Relaxed structures from a DFT study of the etch step (*Si)3SiH + HF(g) + H2O(g) → (*Si)2SiHF + *SiH + H2O(g) (HF breaking the Si-Si back bond, with H2O as the proton's relay) on Si(111), with one H on each top Si atom

They can include metastable forms and reference structures, such as a clean host or a free molecule. Learned potentials proposed many of the starting structures, and made any amorphous part.

A slab (FH21OSi54), relaxed in r2SCAN+rVV10 with the first 27 atoms held:
77
Lattice="11.531 0 0 -5.7655 9.9861 0 0 0 25" pbc="T T F"
H 1.922 1.11 6
H 5.765 1.11 6
H 9.609 1.11 6
H 0 4.438 6
H 3.844 4.438 6
H 7.687 4.438 6
H -1.922 7.767 6
H 1.922 7.767 6
H 5.766 7.767 6
Si 1.922 1.11 7.496
Si 5.765 1.11 7.496
Si 9.609 1.11 7.496
Si 0 4.438 7.496
Si 3.844 4.438 7.496
Si 7.687 4.438 7.496
Si -1.922 7.767 7.496
Si 1.922 7.767 7.496
Si 5.766 7.767 7.496
Si 0 0 8.28
Si 3.844 0 8.28
Si 7.687 0 8.28
Si -1.922 3.329 8.28
Si 1.922 3.329 8.28
Si 5.766 3.329 8.28
Si -3.844 6.657 8.28
Si 0 6.657 8.28
Si 3.844 6.657 8.28
Si 3.845 -0.001 10.621
Si -1.921 3.327 10.629
Si 1.921 3.332 10.63
Si 5.766 3.33 10.63
Si 0.005 6.655 10.63
Si 3.842 6.658 10.635
Si 7.686 6.655 10.63
Si 1.925 9.982 10.63
Si 5.762 9.985 10.63
Si 0.002 2.218 11.416
Si 3.844 2.216 11.403
Si 7.688 2.216 11.412
Si -1.92 5.547 11.412
Si 1.924 5.548 11.435
Si 5.764 5.548 11.426
Si -3.841 8.878 11.401
Si -0.002 8.876 11.407
Si 3.844 8.874 11.433
Si 3.845 2.216 13.746
Si -3.841 8.878 13.744
Si 0.002 2.218 13.767
Si 7.688 2.206 13.762
Si -1.911 5.551 13.763
Si 1.925 5.553 13.794
Si 5.757 5.553 13.784
Si 0.004 8.873 13.752
Si 3.838 8.871 13.791
Si 1.928 1.106 14.517
Si 5.76 1.104 14.518
Si 9.614 1.109 14.536
Si 0.003 4.434 14.537
Si 3.842 4.419 14.539
Si 7.693 4.432 14.498
Si -1.922 7.773 14.516
Si 5.779 7.779 14.534
Si 1.91 7.773 14.557
H 1.936 1.099 16.013
H 5.757 1.108 16.014
H 9.609 1.125 16.031
H 3.854 4.338 16.029
H -0.015 4.428 16.032
H 7.721 4.413 16.003
H -1.929 7.774 16.013
H 1.842 7.814 16.043
H 5.849 7.816 16.024
H 6.365 5.063 17.14
F 3.761 6.689 17.181
H 4.55 6.226 17.451
O 5.91 5.48 17.885
H 6.55 6.099 18.251

A slab (FH21OSi54), relaxed in r2SCAN+rVV10 with the first 27 atoms held:
77
Lattice="11.531 0 0 -5.7655 9.9861 0 0 0 25" pbc="T T F"
H 1.922 1.11 6
H 5.765 1.11 6
H 9.609 1.11 6
H 0 4.438 6
H 3.844 4.438 6
H 7.687 4.438 6
H -1.922 7.767 6
H 1.922 7.767 6
H 5.766 7.767 6
Si 1.922 1.11 7.496
Si 5.765 1.11 7.496
Si 9.609 1.11 7.496
Si 0 4.438 7.496
Si 3.844 4.438 7.496
Si 7.687 4.438 7.496
Si -1.922 7.767 7.496
Si 1.922 7.767 7.496
Si 5.766 7.767 7.496
Si 0 0 8.28
Si 3.844 0 8.28
Si 7.687 0 8.28
Si -1.922 3.329 8.28
Si 1.922 3.329 8.28
Si 5.766 3.329 8.28
Si -3.844 6.657 8.28
Si 0 6.657 8.28
Si 3.844 6.657 8.28
Si 0.001 0.001 10.627
Si 3.845 0 10.628
Si 7.686 0.001 10.628
Si -1.921 3.329 10.629
Si 1.922 3.333 10.632
Si 5.766 3.327 10.628
Si -3.842 6.657 10.627
Si 0.005 6.654 10.632
Si 3.838 6.654 10.632
Si 0.002 2.219 11.414
Si 3.843 2.218 11.414
Si 7.689 2.219 11.417
Si -1.92 5.548 11.414
Si 1.922 5.547 11.445
Si 5.766 5.548 11.407
Si -3.842 8.876 11.412
Si 0.001 8.875 11.414
Si 3.845 8.876 11.407
Si 0.001 2.223 13.763
Si 3.846 2.216 13.763
Si 7.688 2.218 13.769
Si -1.916 5.544 13.763
Si 1.919 5.544 13.809
Si 5.767 5.537 13.756
Si -3.831 8.881 13.763
Si 0.001 8.877 13.765
Si 3.836 8.88 13.756
Si 1.922 1.113 14.529
Si 5.766 1.107 14.529
Si 9.614 1.11 14.524
Si 3.852 4.43 14.536
Si 7.692 4.44 14.526
Si -1.916 7.761 14.53
Si 1.922 7.775 14.539
Si 5.768 7.767 14.489
Si -0.009 4.431 14.554
H 1.923 1.108 16.024
H 5.764 1.107 16.024
H 9.615 1.099 16.02
H -0.057 4.403 16.042
H 3.909 4.404 16.027
H 7.683 4.446 16.022
H -1.921 7.765 16.025
H 1.931 7.833 16.031
H 5.783 7.776 15.995
H 4.629 6.845 17.149
F 1.84 5.5 17.407
H 2.687 5.892 17.596
O 4.12 6.571 17.923
H 4.044 7.361 18.465

A slab (FH21OSi54), relaxed in r2SCAN+rVV10 with the first 27 atoms held:
77
Lattice="11.531 0 0 -5.7655 9.9861 0 0 0 25" pbc="T T F"
H 1.922 1.11 6
H 5.765 1.11 6
H 9.609 1.11 6
H 0 4.438 6
H 3.844 4.438 6
H 7.687 4.438 6
H -1.922 7.767 6
H 1.922 7.767 6
H 5.766 7.767 6
Si 1.922 1.11 7.496
Si 5.765 1.11 7.496
Si 9.609 1.11 7.496
Si 0 4.438 7.496
Si 3.844 4.438 7.496
Si 7.687 4.438 7.496
Si -1.922 7.767 7.496
Si 1.922 7.767 7.496
Si 5.766 7.767 7.496
Si 0 0 8.28
Si 3.844 0 8.28
Si 7.687 0 8.28
Si -1.922 3.329 8.28
Si 1.922 3.329 8.28
Si 5.766 3.329 8.28
Si -3.844 6.657 8.28
Si 0 6.657 8.28
Si 3.844 6.657 8.28
Si 3.844 0 10.621
Si 11.527 -0.001 10.63
Si -1.921 3.328 10.629
Si 1.921 3.333 10.63
Si 5.766 3.33 10.63
Si 0.004 6.656 10.63
Si 3.842 6.658 10.635
Si 7.686 6.656 10.629
Si 1.925 9.983 10.629
Si 0.001 2.219 11.416
Si 3.844 2.217 11.405
Si 7.688 2.217 11.412
Si -1.92 5.548 11.412
Si 1.924 5.548 11.434
Si 5.765 5.548 11.425
Si -3.842 8.878 11.403
Si -0.002 8.877 11.406
Si 3.844 8.875 11.431
Si 3.844 2.217 13.749
Si -3.842 8.879 13.747
Si 0.001 2.219 13.767
Si 7.688 2.206 13.762
Si -1.911 5.552 13.763
Si 1.924 5.554 13.793
Si 5.757 5.553 13.783
Si 0.003 8.875 13.75
Si 3.838 8.872 13.789
Si 1.926 1.107 14.519
Si 5.761 1.105 14.519
Si 9.613 1.109 14.536
Si 0.002 4.435 14.537
Si 3.842 4.421 14.539
Si 7.694 4.433 14.499
Si -1.921 7.773 14.515
Si 5.778 7.779 14.534
Si 1.909 7.775 14.554
H 1.934 1.1 16.014
H 5.76 1.105 16.015
H 9.61 1.124 16.031
H 3.855 4.35 16.03
H -0.017 4.43 16.032
H 7.724 4.413 16.004
H -1.923 7.776 16.012
H 1.844 7.814 16.04
H 5.84 7.811 16.025
H 6.331 5.047 17.103
F 3.751 6.7 17.25
H 4.539 6.219 17.49
O 5.894 5.44 17.871
H 6.55 6.032 18.252

A slab (FH19Si54), relaxed in r2SCAN+rVV10 with the first 27 atoms held:
74
Lattice="11.531 0 0 -5.7655 9.9861 0 0 0 25" pbc="T T F"
H 1.922 1.11 6
H 5.765 1.11 6
H 9.609 1.11 6
H 0 4.438 6
H 3.844 4.438 6
H 7.687 4.438 6
H -1.922 7.767 6
H 1.922 7.767 6
H 5.766 7.767 6
Si 1.922 1.11 7.496
Si 5.765 1.11 7.496
Si 9.609 1.11 7.496
Si 0 4.438 7.496
Si 3.844 4.438 7.496
Si 7.687 4.438 7.496
Si -1.922 7.767 7.496
Si 1.922 7.767 7.496
Si 5.766 7.767 7.496
Si 0 0 8.28
Si 3.844 0 8.28
Si 7.687 0 8.28
Si -1.922 3.329 8.28
Si 1.922 3.329 8.28
Si 5.766 3.329 8.28
Si -3.844 6.657 8.28
Si 0 6.657 8.28
Si 3.844 6.657 8.28
Si -0.004 0.011 10.629
Si 7.693 0.012 10.63
Si -1.92 3.343 10.63
Si 1.929 3.325 10.63
Si 5.759 3.326 10.63
Si 0.026 6.64 10.645
Si 7.663 6.638 10.646
Si 3.845 6.667 10.642
Si -1.922 9.923 10.585
Si 3.844 2.143 11.305
Si 0.001 2.235 11.417
Si 7.688 2.234 11.418
Si -1.92 5.561 11.423
Si -3.854 8.871 11.399
Si 0.012 8.872 11.396
Si 3.846 8.89 11.429
Si 1.957 5.535 11.475
Si 5.733 5.534 11.476
Si 3.849 2.138 13.614
H 3.856 3.624 13.736
Si -3.819 8.958 13.74
Si -0.018 8.954 13.738
Si 0 2.277 13.769
Si 7.69 2.278 13.768
Si -1.921 5.597 13.776
Si 3.845 8.927 13.784
Si 1.917 5.633 13.85
Si 5.775 5.638 13.852
Si 1.93 1.18 14.514
Si 5.765 1.174 14.512
Si 9.61 1.165 14.534
Si -1.919 7.827 14.52
Si 1.877 7.873 14.533
Si 5.816 7.879 14.534
Si -0.005 4.489 14.563
Si 7.695 4.491 14.565
Si 3.847 5.149 15.116
H 1.996 1.172 16.006
H 5.702 1.166 16.004
H 9.61 1.163 16.029
H -1.917 7.84 16.015
H 1.839 7.912 16.026
H 5.855 7.918 16.027
F 3.853 3.829 16.052
H -0.043 4.457 16.057
H 7.732 4.457 16.06
H 3.843 6.212 16.168
